Relaxed structures from a DFT study of P substituting for Co at the Σ9 (221)[1-10] symmetric tilt grain boundary in fluorite CoSi2

They can include metastable forms and reference structures, such as a clean host or a free molecule. Learned potentials proposed many of the starting structures, and made any amorphous part.

A periodic cell (Co83PSi168), relaxed in r2SCAN with the first 42 atoms held:
252
Lattice="11.276 0 0 0 11.276 0 0 0 24.9794" pbc="T T T"
Si 0.94 6.16 0.242
Si 4.698 6.16 0.242
Si 8.457 6.16 0.242
Co 2.819 4.987 0.597
Co 6.578 4.987 0.597
Co 10.336 4.987 0.597
Si 0.94 3.656 0.816
Si 4.698 3.656 0.816
Si 8.457 3.656 0.816
Si 2.819 9.243 1.074
Si 6.578 9.243 1.074
Si 10.336 9.243 1.074
Co 0.94 8.095 1.354
Co 4.698 8.095 1.354
Co 8.457 8.095 1.354
Si 2.819 6.859 1.876
Si 6.578 6.859 1.876
Si 10.336 6.859 1.876
Si 0.94 1.265 1.994
Si 4.698 1.265 1.994
Si 8.457 1.265 1.994
Si 0.94 6.903 22.986
Si 4.698 6.903 22.986
Si 8.457 6.903 22.986
Si 2.819 1.221 23.104
Si 6.578 1.221 23.104
Si 10.336 1.221 23.104
Co 0.94 2.457 23.626
Co 4.698 2.457 23.626
Co 8.457 2.457 23.626
Si 2.819 3.605 23.905
Si 6.578 3.605 23.905
Si 10.336 3.605 23.905
Si 0.94 9.294 24.164
Si 4.698 9.294 24.164
Si 8.457 9.294 24.164
Co 2.819 10.625 24.382
Co 6.578 10.625 24.382
Co 10.336 10.625 24.382
Si 0.94 0.522 24.738
Si 4.698 0.522 24.738
Si 8.457 0.522 24.738
Co 2.82 0.007 2.095
Co 6.578 0.007 2.096
Co 10.337 0.007 2.095
Si 2.82 4.385 2.747
Si 6.579 4.382 2.745
Si 10.337 4.381 2.745
Si 0.94 9.987 2.708
Si 4.699 9.987 2.708
Si 8.458 9.987 2.706
Co 0.941 3.135 3.104
Co 4.699 3.135 3.104
Co 8.458 3.135 3.108
Si 2.82 1.874 3.573
Si 6.579 1.874 3.572
Si 10.338 1.874 3.572
Si 0.94 7.5 3.61
Si 4.7 7.5 3.61
Si 8.459 7.5 3.608
Co 2.82 6.269 4.072
Co 6.58 6.266 4.068
Co 10.337 6.266 4.068
Si 2.822 10.666 4.401
Si 6.582 10.668 4.401
Si 10.339 10.668 4.4
Si 0.94 5.001 4.492
Si 4.702 5.002 4.492
Si 8.459 5.001 4.495
Co 0.941 9.419 4.872
Co 4.705 9.418 4.872
Co 8.461 9.42 4.869
Si 0.945 2.526 5.348
Si 4.703 2.525 5.347
Si 8.462 2.523 5.353
Si 2.823 8.162 5.364
Si 6.586 8.157 5.364
Si 10.336 8.157 5.365
Co 2.824 1.259 5.761
Co 6.58 1.26 5.761
Co 10.345 1.26 5.762
Si 0.945 0.009 6.215
Si 4.706 0.008 6.214
Si 8.463 0.01 6.209
Si 2.824 5.63 6.256
Si 6.587 5.628 6.255
Si 10.337 5.629 6.256
Co 0.946 4.374 6.715
Co 4.704 4.374 6.713
Co 8.463 4.375 6.721
Si 2.826 3.115 7.13
Si 6.585 3.116 7.13
Si 10.342 3.116 7.131
Si 0.926 8.766 7.069
Si 4.725 8.765 7.068
Si 8.464 8.777 7.076
Co 2.827 7.519 7.586
Co 6.593 7.511 7.582
Co 10.337 7.512 7.584
Si 2.828 0.66 7.982
Si 6.584 0.65 7.985
Si 10.348 0.651 7.986
Si 0.926 6.257 8.017
Si 4.729 6.257 8.016
Si 8.466 6.253 8.051
Co 0.955 10.643 8.42
Co 4.703 10.641 8.42
Co 8.467 10.664 8.404
Si 2.829 9.45 8.737
Si 6.617 9.416 8.834
Si 10.319 9.416 8.834
Si 0.954 3.775 8.907
Si 4.702 3.775 8.905
Si 8.466 3.775 8.918
Co 2.829 2.491 9.396
Co 6.577 2.519 9.388
Co 10.356 2.52 9.389
Si 8.466 1.272 9.725
Si 2.828 6.792 9.655
Si 6.604 6.931 9.743
Si 10.329 6.931 9.745
Si 0.946 1.274 9.753
Si 4.712 1.273 9.752
Co 0.971 5.68 10.322
Co 4.684 5.68 10.319
Co 8.466 5.657 10.349
Si 2.828 4.361 10.505
Si 6.575 4.406 10.495
Si 10.356 4.406 10.497
Si 0.802 10.137 10.563
Si 4.857 10.137 10.562
Si 8.468 10.067 10.605
P 2.829 8.831 11.062
Co 6.575 8.834 11.117
Co 10.361 8.834 11.117
Si 0.871 7.623 11.424
Si 4.788 7.622 11.423
Si 8.467 7.675 11.413
Si 2.83 1.974 11.691
Si 6.563 1.986 11.686
Si 10.372 1.987 11.687
Co 0.957 0.592 11.908
Co 4.7 0.591 11.908
Co 8.467 0.686 11.872
Si 6.651 10.76 12.286
Si 10.283 10.76 12.287
Si 2.828 10.769 12.351
Si 2.832 5.047 12.733
Si 6.589 5.099 12.744
Si 10.353 5.099 12.745
Co 0.984 6.288 13.095
Co 4.681 6.288 13.095
Co 8.47 6.283 13.085
Si 6.599 7.596 13.315
Si 10.339 7.597 13.316
Si 0.947 2.003 13.581
Si 4.715 2.002 13.58
Si 8.47 2.036 13.567
Si 2.832 7.437 13.576
Co 2.831 3.146 13.869
Co 6.584 3.171 13.861
Co 10.354 3.171 13.862
Si 0.954 4.4 14.374
Si 4.708 4.399 14.374
Si 8.468 4.408 14.368
Si 2.831 9.979 14.524
Si 6.58 10.002 14.495
Si 10.36 10.002 14.495
Co 8.469 11.262 14.564
Co 0.95 11.267 14.651
Co 4.713 11.267 14.65
Si 2.831 1.265 15.235
Si 6.593 1.28 15.217
Si 10.344 1.28 15.217
Si 8.47 6.879 15.241
Si 0.945 6.867 15.281
Si 4.719 6.867 15.281
Co 6.587 8.124 15.598
Co 10.351 8.124 15.599
Co 2.831 8.122 15.695
Si 2.83 3.762 16.12
Si 6.591 3.766 16.116
Si 10.345 3.766 16.116
Si 0.947 9.392 16.095
Si 4.713 9.392 16.095
Si 8.468 9.394 16.058
Co 0.949 4.989 16.576
Co 4.709 4.989 16.576
Co 8.467 5.001 16.565
Si 0.947 0.607 16.928
Si 4.711 0.608 16.927
Si 8.467 0.601 16.898
Si 2.829 6.242 17.035
Si 6.589 6.259 17.003
Si 10.343 6.259 17.003
Co 2.828 1.854 17.396
Co 6.596 1.854 17.384
Co 10.336 1.854 17.384
Si 6.586 8.74 17.849
Si 10.345 8.74 17.85
Si 0.943 3.109 17.891
Si 4.711 3.109 17.891
Si 8.465 3.12 17.887
Si 2.827 8.748 17.907
Co 8.464 10.006 18.247
Co 0.94 10.01 18.276
Co 4.713 10.011 18.276
Si 2.825 11.259 18.727
Si 6.59 11.263 18.72
Si 10.337 11.263 18.721
Si 0.946 5.633 18.769
Si 4.706 5.632 18.769
Si 8.464 5.635 18.762
Co 2.826 6.882 19.244
Co 6.585 6.889 19.22
Co 10.342 6.89 19.221
Si 2.824 2.513 19.604
Si 6.585 2.51 19.598
Si 10.339 2.51 19.599
Si 0.942 8.153 19.638
Si 4.707 8.153 19.638
Si 8.462 8.158 19.626
Co 0.941 3.767 20.105
Co 4.706 3.767 20.105
Co 8.461 3.772 20.101
Si 0.942 10.638 20.491
Si 4.703 10.638 20.491
Si 8.46 10.635 20.474
Si 2.823 5.013 20.583
Si 6.582 5.02 20.575
Si 10.339 5.02 20.575
Co 2.821 0.626 20.913
Co 6.583 0.624 20.91
Co 10.336 0.624 20.91
Si 0.94 1.854 21.37
Si 4.702 1.854 21.37
Si 8.459 1.858 21.368
Si 2.821 7.506 21.42
Si 6.58 7.507 21.407
Si 10.338 7.507 21.408
Co 0.941 8.773 21.876
Co 4.7 8.773 21.876
Co 8.459 8.772 21.869
Si 2.82 10.019 22.237
Si 6.58 10.018 22.235
Si 10.336 10.018 22.235
Si 0.94 4.345 22.269
Si 4.701 4.345 22.268
Si 8.459 4.345 22.267
Co 2.82 5.64 22.886
Co 6.578 5.641 22.878
Co 10.337 5.641 22.878

A periodic cell (Co83PSi168), relaxed in r2SCAN with the first 42 atoms held:
252
Lattice="11.276 0 0 0 11.276 0 0 0 24.9794" pbc="T T T"
Si 0.94 6.16 0.242
Si 4.698 6.16 0.242
Si 8.457 6.16 0.242
Co 2.819 4.987 0.597
Co 6.578 4.987 0.597
Co 10.336 4.987 0.597
Si 0.94 3.656 0.816
Si 4.698 3.656 0.816
Si 8.457 3.656 0.816
Si 2.819 9.243 1.074
Si 6.578 9.243 1.074
Si 10.336 9.243 1.074
Co 0.94 8.095 1.354
Co 4.698 8.095 1.354
Co 8.457 8.095 1.354
Si 2.819 6.859 1.876
Si 6.578 6.859 1.876
Si 10.336 6.859 1.876
Si 0.94 1.265 1.994
Si 4.698 1.265 1.994
Si 8.457 1.265 1.994
Si 0.94 6.903 22.986
Si 4.698 6.903 22.986
Si 8.457 6.903 22.986
Si 2.819 1.221 23.104
Si 6.578 1.221 23.104
Si 10.336 1.221 23.104
Co 0.94 2.457 23.626
Co 4.698 2.457 23.626
Co 8.457 2.457 23.626
Si 2.819 3.605 23.905
Si 6.578 3.605 23.905
Si 10.336 3.605 23.905
Si 0.94 9.294 24.164
Si 4.698 9.294 24.164
Si 8.457 9.294 24.164
Co 2.819 10.625 24.382
Co 6.578 10.625 24.382
Co 10.336 10.625 24.382
Si 0.94 0.522 24.738
Si 4.698 0.522 24.738
Si 8.457 0.522 24.738
Co 2.82 0.003 2.091
Co 6.58 0.004 2.102
Co 10.336 0.004 2.102
Si 2.819 4.387 2.747
Si 6.581 4.388 2.747
Si 10.334 4.388 2.747
Si 0.937 9.982 2.707
Si 4.703 9.983 2.707
Si 8.458 9.982 2.711
Co 0.937 3.139 3.103
Co 4.702 3.139 3.103
Co 8.458 3.139 3.107
Si 2.821 1.876 3.542
Si 6.583 1.873 3.566
Si 10.334 1.873 3.566
Si 0.94 7.499 3.608
Si 4.7 7.499 3.609
Si 8.457 7.501 3.614
Co 2.82 6.271 4.072
Co 6.578 6.269 4.074
Co 10.338 6.269 4.074
Si 2.821 10.645 4.379
Si 6.586 10.662 4.401
Si 10.332 10.663 4.401
Si 0.939 5.009 4.494
Si 4.702 5.008 4.493
Si 8.459 5.008 4.496
Co 0.937 9.41 4.873
Co 4.706 9.41 4.872
Co 8.46 9.417 4.881
Si 0.924 2.519 5.328
Si 4.72 2.517 5.327
Si 8.46 2.535 5.348
Si 2.823 8.163 5.38
Si 6.585 8.157 5.384
Si 10.335 8.157 5.385
Co 2.823 1.242 5.717
Co 6.587 1.264 5.763
Co 10.336 1.264 5.763
Si 8.463 0.003 6.224
Si 0.915 11.272 6.187
Si 4.734 11.272 6.185
Si 6.579 5.65 6.269
Si 2.822 5.67 6.262
Si 10.343 5.65 6.269
Co 0.957 4.375 6.727
Co 4.69 4.374 6.725
Co 8.461 4.394 6.72
Si 2.823 3.132 6.955
Si 6.601 3.122 7.112
Si 10.325 3.122 7.112
Si 0.942 8.784 7.095
Si 4.705 8.784 7.095
Si 8.462 8.784 7.104
Co 2.824 7.523 7.606
Co 6.579 7.53 7.604
Co 10.345 7.53 7.606
Si 2.826 0.447 7.802
Si 6.6 0.646 7.98
Si 10.327 0.647 7.98
Si 0.945 6.292 8.049
Si 4.704 6.291 8.048
Si 8.463 6.28 8.066
Co 0.959 10.674 8.423
Co 4.693 10.673 8.422
Co 8.464 10.665 8.434
Si 8.463 3.792 8.913
Si 0.838 3.865 8.884
Si 4.81 3.864 8.883
Si 2.826 9.396 8.91
Si 6.586 9.428 8.891
Si 10.343 9.429 8.892
P 2.825 2.43 9.204
Co 6.565 2.538 9.383
Co 10.361 2.538 9.384
Si 4.804 1.214 9.748
Si 0.847 1.215 9.751
Si 8.463 1.279 9.757
Si 2.824 6.938 9.776
Si 6.571 6.95 9.778
Si 10.355 6.95 9.779
Co 0.973 5.607 10.327
Co 4.675 5.608 10.323
Co 8.462 5.687 10.352
Si 6.623 4.42 10.524
Si 10.3 4.42 10.526
Si 2.824 4.331 10.588
Si 0.962 10.075 10.647
Si 4.692 10.075 10.646
Si 8.465 10.064 10.637
Co 2.827 8.826 11.175
Co 6.566 8.837 11.16
Co 10.364 8.837 11.16
Si 0.949 7.644 11.427
Si 4.705 7.643 11.426
Si 8.465 7.689 11.435
Si 6.605 2.025 11.712
Si 10.322 2.024 11.712
Co 8.463 0.661 11.906
Co 1.002 0.754 11.883
Co 4.649 0.755 11.88
Si 2.826 2.193 11.952
Si 2.826 10.788 12.264
Si 6.532 10.8 12.252
Si 10.395 10.8 12.252
Si 6.598 5.078 12.771
Si 10.344 5.079 12.772
Si 2.832 5.057 12.879
Co 0.958 6.238 13.091
Co 4.705 6.237 13.089
Co 8.47 6.269 13.091
Si 2.83 7.584 13.317
Si 6.581 7.588 13.307
Si 10.354 7.589 13.308
Si 8.469 2.011 13.607
Si 0.961 2.035 13.653
Si 4.7 2.035 13.65
Co 6.591 3.16 13.896
Co 10.346 3.16 13.896
Co 2.83 3.186 14.083
Si 0.929 4.404 14.438
Si 4.73 4.404 14.438
Si 8.468 4.402 14.391
Si 2.831 9.966 14.47
Si 6.594 9.983 14.465
Si 10.344 9.984 14.466
Co 0.954 11.242 14.573
Co 4.707 11.242 14.572
Co 8.468 11.248 14.617
Si 6.59 1.259 15.229
Si 10.345 1.259 15.229
Si 0.949 6.872 15.248
Si 4.712 6.872 15.247
Si 8.469 6.877 15.242
Si 2.83 1.231 15.267
Co 2.83 8.116 15.608
Co 6.588 8.121 15.597
Co 10.348 8.122 15.598
Si 6.593 3.768 16.148
Si 10.342 3.768 16.149
Si 0.948 9.387 16.064
Si 4.71 9.386 16.064
Si 8.467 9.385 16.071
Si 2.829 3.797 16.252
Co 0.934 5.015 16.62
Co 4.723 5.014 16.62
Co 8.466 5.004 16.582
Si 0.944 0.59 16.916
Si 4.712 0.59 16.915
Si 8.466 0.595 16.917
Si 2.828 6.271 17.014
Si 6.598 6.273 17.01
Si 10.334 6.273 17.011
Co 2.827 1.828 17.422
Co 6.585 1.843 17.39
Co 10.345 1.843 17.39
Si 6.587 8.739 17.846
Si 10.342 8.739 17.846
Si 0.942 3.103 17.905
Si 4.71 3.102 17.905
Si 8.464 3.108 17.892
Si 2.826 8.737 17.851
Co 0.945 9.999 18.255
Co 4.705 9.999 18.255
Co 8.463 10.002 18.259
Si 2.824 11.238 18.735
Si 6.583 11.252 18.724
Si 10.341 11.252 18.724
Si 0.942 5.648 18.8
Si 4.708 5.648 18.8
Si 8.463 5.638 18.774
Co 2.824 6.892 19.234
Co 6.587 6.895 19.23
Co 10.337 6.896 19.231
Si 2.824 2.51 19.624
Si 6.584 2.506 19.604
Si 10.339 2.506 19.604
Si 0.942 8.157 19.634
Si 4.704 8.157 19.633
Si 8.461 8.159 19.635
Co 0.942 3.768 20.111
Co 4.704 3.768 20.111
Co 8.461 3.767 20.103
Si 0.941 10.633 20.481
Si 4.702 10.633 20.48
Si 8.459 10.635 20.482
Si 2.822 5.019 20.583
Si 6.583 5.02 20.579
Si 10.336 5.02 20.579
Co 2.821 0.617 20.916
Co 6.579 0.621 20.911
Co 10.338 0.621 20.911
Si 0.94 1.851 21.372
Si 4.699 1.851 21.372
Si 8.458 1.853 21.369
Si 2.821 7.511 21.415
Si 6.581 7.51 21.413
Si 10.337 7.51 21.414
Co 0.94 8.773 21.875
Co 4.7 8.772 21.874
Co 8.458 8.774 21.875
Si 2.819 10.014 22.238
Si 6.578 10.017 22.237
Si 10.336 10.017 22.238
Si 0.94 4.345 22.273
Si 4.701 4.345 22.273
Si 8.459 4.344 22.268
Co 2.82 5.642 22.88
Co 6.579 5.642 22.88
Co 10.337 5.642 22.88

A periodic cell (Co83PSi168), relaxed in r2SCAN with the first 42 atoms held:
252
Lattice="11.276 0 0 0 11.276 0 0 0 24.9794" pbc="T T T"
Si 0.94 6.16 0.242
Si 4.698 6.16 0.242
Si 8.457 6.16 0.242
Co 2.819 4.987 0.597
Co 6.578 4.987 0.597
Co 10.336 4.987 0.597
Si 0.94 3.656 0.816
Si 4.698 3.656 0.816
Si 8.457 3.656 0.816
Si 2.819 9.243 1.074
Si 6.578 9.243 1.074
Si 10.336 9.243 1.074
Co 0.94 8.095 1.354
Co 4.698 8.095 1.354
Co 8.457 8.095 1.354
Si 2.819 6.859 1.876
Si 6.578 6.859 1.876
Si 10.336 6.859 1.876
Si 0.94 1.265 1.994
Si 4.698 1.265 1.994
Si 8.457 1.265 1.994
Si 0.94 6.903 22.986
Si 4.698 6.903 22.986
Si 8.457 6.903 22.986
Si 2.819 1.221 23.104
Si 6.578 1.221 23.104
Si 10.336 1.221 23.104
Co 0.94 2.457 23.626
Co 4.698 2.457 23.626
Co 8.457 2.457 23.626
Si 2.819 3.605 23.905
Si 6.578 3.605 23.905
Si 10.336 3.605 23.905
Si 0.94 9.294 24.164
Si 4.698 9.294 24.164
Si 8.457 9.294 24.164
Co 2.819 10.625 24.382
Co 6.578 10.625 24.382
Co 10.336 10.625 24.382
Si 0.94 0.522 24.738
Si 4.698 0.522 24.738
Si 8.457 0.522 24.738
Co 2.821 0.005 2.101
Co 6.579 0.005 2.096
Co 10.338 0.004 2.102
Si 2.82 4.383 2.748
Si 6.578 4.382 2.748
Si 10.338 4.383 2.748
Si 0.941 9.984 2.716
Si 4.699 9.985 2.708
Si 8.459 9.985 2.709
Co 0.941 3.138 3.106
Co 4.698 3.137 3.107
Co 8.459 3.137 3.107
Si 2.819 1.873 3.577
Si 6.579 1.875 3.567
Si 10.34 1.873 3.577
Si 0.941 7.504 3.616
Si 4.7 7.498 3.612
Si 8.459 7.497 3.613
Co 2.82 6.266 4.07
Co 6.58 6.262 4.073
Co 10.34 6.266 4.07
Si 2.823 10.669 4.408
Si 6.582 10.667 4.401
Si 10.34 10.669 4.409
Si 0.942 5.001 4.505
Si 4.699 5.001 4.503
Si 8.461 5.001 4.504
Co 0.945 9.424 4.887
Co 4.705 9.418 4.873
Co 8.46 9.418 4.873
Si 0.946 2.529 5.348
Si 4.702 2.526 5.351
Si 8.465 2.527 5.351
Si 2.826 8.158 5.373
Si 6.583 8.154 5.371
Si 10.341 8.158 5.373
Co 2.824 1.263 5.77
Co 6.584 1.263 5.753
Co 10.345 1.263 5.77
Si 0.948 0.005 6.23
Si 4.708 0.007 6.205
Si 8.462 0.008 6.205
Si 2.822 5.632 6.262
Si 6.585 5.622 6.268
Si 10.347 5.633 6.262
Co 0.947 4.372 6.732
Co 4.696 4.368 6.731
Co 8.475 4.368 6.732
Si 6.586 3.115 7.124
Si 0.948 8.777 7.096
Si 4.711 8.766 7.081
Si 8.461 8.766 7.081
Si 2.824 3.108 7.157
Si 10.349 3.108 7.158
Co 2.832 7.513 7.582
Co 6.587 7.507 7.583
Co 10.342 7.513 7.583
Si 2.844 0.642 7.979
Si 6.588 0.642 7.972
Si 10.333 0.643 7.981
Si 0.95 6.269 8.049
Si 4.711 6.258 8.054
Si 8.465 6.258 8.055
Co 4.711 10.656 8.402
Co 8.468 10.656 8.403
Co 0.951 10.668 8.455
Si 2.853 9.415 8.84
Si 6.59 9.414 8.848
Si 10.326 9.415 8.84
Si 0.951 3.783 8.915
Si 4.7 3.759 8.918
Si 8.478 3.76 8.919
Co 6.59 2.507 9.373
Co 2.8 2.477 9.461
Co 10.38 2.477 9.463
Si 0.952 1.26 9.688
Si 4.727 1.253 9.722
Si 8.453 1.253 9.721
Si 2.834 6.94 9.75
Si 6.589 6.937 9.752
Si 10.344 6.94 9.75
Co 0.951 5.654 10.331
Co 4.712 5.654 10.345
Co 8.466 5.654 10.345
Si 2.83 4.426 10.47
Si 6.589 4.394 10.483
Si 10.348 4.427 10.471
Si 0.953 9.936 10.538
Si 4.736 10.054 10.579
Si 8.445 10.054 10.58
Co 2.821 8.837 11.105
Co 6.59 8.825 11.117
Co 10.36 8.838 11.104
Si 0.952 7.641 11.408
Si 4.71 7.67 11.401
Si 8.47 7.67 11.402
Si 6.591 2.008 11.684
Si 2.95 2.081 11.716
Si 10.231 2.084 11.718
Co 4.71 0.671 11.883
Co 8.474 0.672 11.883
P 0.955 0.443 12.144
Si 6.592 10.76 12.244
Si 3.045 10.623 12.345
Si 10.139 10.624 12.344
Si 2.836 5.098 12.721
Si 6.591 5.098 12.735
Si 10.346 5.098 12.722
Co 0.953 6.284 13.088
Co 4.705 6.286 13.077
Co 8.476 6.286 13.078
Si 2.83 7.611 13.306
Si 6.59 7.607 13.287
Si 10.351 7.611 13.305
Si 4.746 2.025 13.591
Si 8.433 2.025 13.592
Si 0.951 2.079 13.66
Co 2.825 3.148 13.817
Co 10.354 3.149 13.821
Co 6.59 3.19 13.891
Si 0.952 4.443 14.375
Si 4.699 4.413 14.365
Si 8.479 4.413 14.366
Si 6.588 9.979 14.468
Co 0.95 0.009 14.594
Si 2.823 10.004 14.559
Si 10.354 10.004 14.557
Co 4.714 11.251 14.581
Co 8.461 11.25 14.58
Si 2.85 1.278 15.214
Si 6.588 1.272 15.216
Si 10.326 1.277 15.214
Si 4.707 6.873 15.237
Si 8.472 6.874 15.237
Si 0.953 6.874 15.252
Co 2.828 8.118 15.612
Co 6.589 8.115 15.592
Co 10.35 8.118 15.611
Si 2.832 3.766 16.103
Si 6.589 3.773 16.127
Si 10.345 3.767 16.105
Si 0.95 9.376 16.091
Si 4.719 9.382 16.071
Si 8.456 9.382 16.071
Co 0.95 4.989 16.568
Co 4.702 4.996 16.565
Co 8.472 4.997 16.566
Si 0.948 0.611 16.924
Si 4.713 0.596 16.91
Si 8.46 0.596 16.91
Si 2.825 6.259 17.003
Si 6.586 6.259 16.995
Si 10.348 6.259 17.003
Co 6.585 1.848 17.378
Co 2.831 1.851 17.371
Co 10.339 1.85 17.371
Si 6.585 8.734 17.845
Si 0.946 3.111 17.885
Si 4.707 3.114 17.883
Si 8.462 3.113 17.883
Si 2.828 8.736 17.859
Si 10.342 8.736 17.859
Co 0.946 10.01 18.256
Co 4.705 10.003 18.253
Co 8.463 10.003 18.252
Si 2.827 11.261 18.719
Si 6.583 11.257 18.72
Si 10.339 11.261 18.719
Si 0.946 5.632 18.759
Si 4.703 5.634 18.759
Si 8.465 5.635 18.76
Co 2.823 6.886 19.224
Co 6.583 6.887 19.217
Co 10.344 6.887 19.224
Si 2.824 2.506 19.59
Si 6.582 2.506 19.594
Si 10.34 2.506 19.59
Si 0.945 8.156 19.631
Si 4.703 8.152 19.629
Si 8.461 8.152 19.629
Co 0.943 3.763 20.098
Co 4.702 3.766 20.096
Co 8.46 3.766 20.096
Si 0.942 10.636 20.48
Si 4.701 10.635 20.477
Si 8.459 10.635 20.477
Si 2.821 5.014 20.572
Si 6.58 5.017 20.569
Si 10.34 5.015 20.572
Co 2.821 0.624 20.908
Co 6.579 0.623 20.909
Co 10.337 0.624 20.908
Si 0.941 1.853 21.369
Si 4.699 1.855 21.367
Si 8.458 1.855 21.367
Si 2.821 7.506 21.408
Si 6.58 7.505 21.405
Si 10.339 7.506 21.408
Co 0.941 8.773 21.872
Co 4.7 8.772 21.87
Co 8.458 8.772 21.87
Si 2.82 10.018 22.233
Si 6.578 10.017 22.235
Si 10.336 10.018 22.233
Si 0.941 4.344 22.263
Si 4.7 4.343 22.263
Si 8.459 4.343 22.263
Co 2.82 5.639 22.875
Co 6.578 5.639 22.873
Co 10.337 5.639 22.875
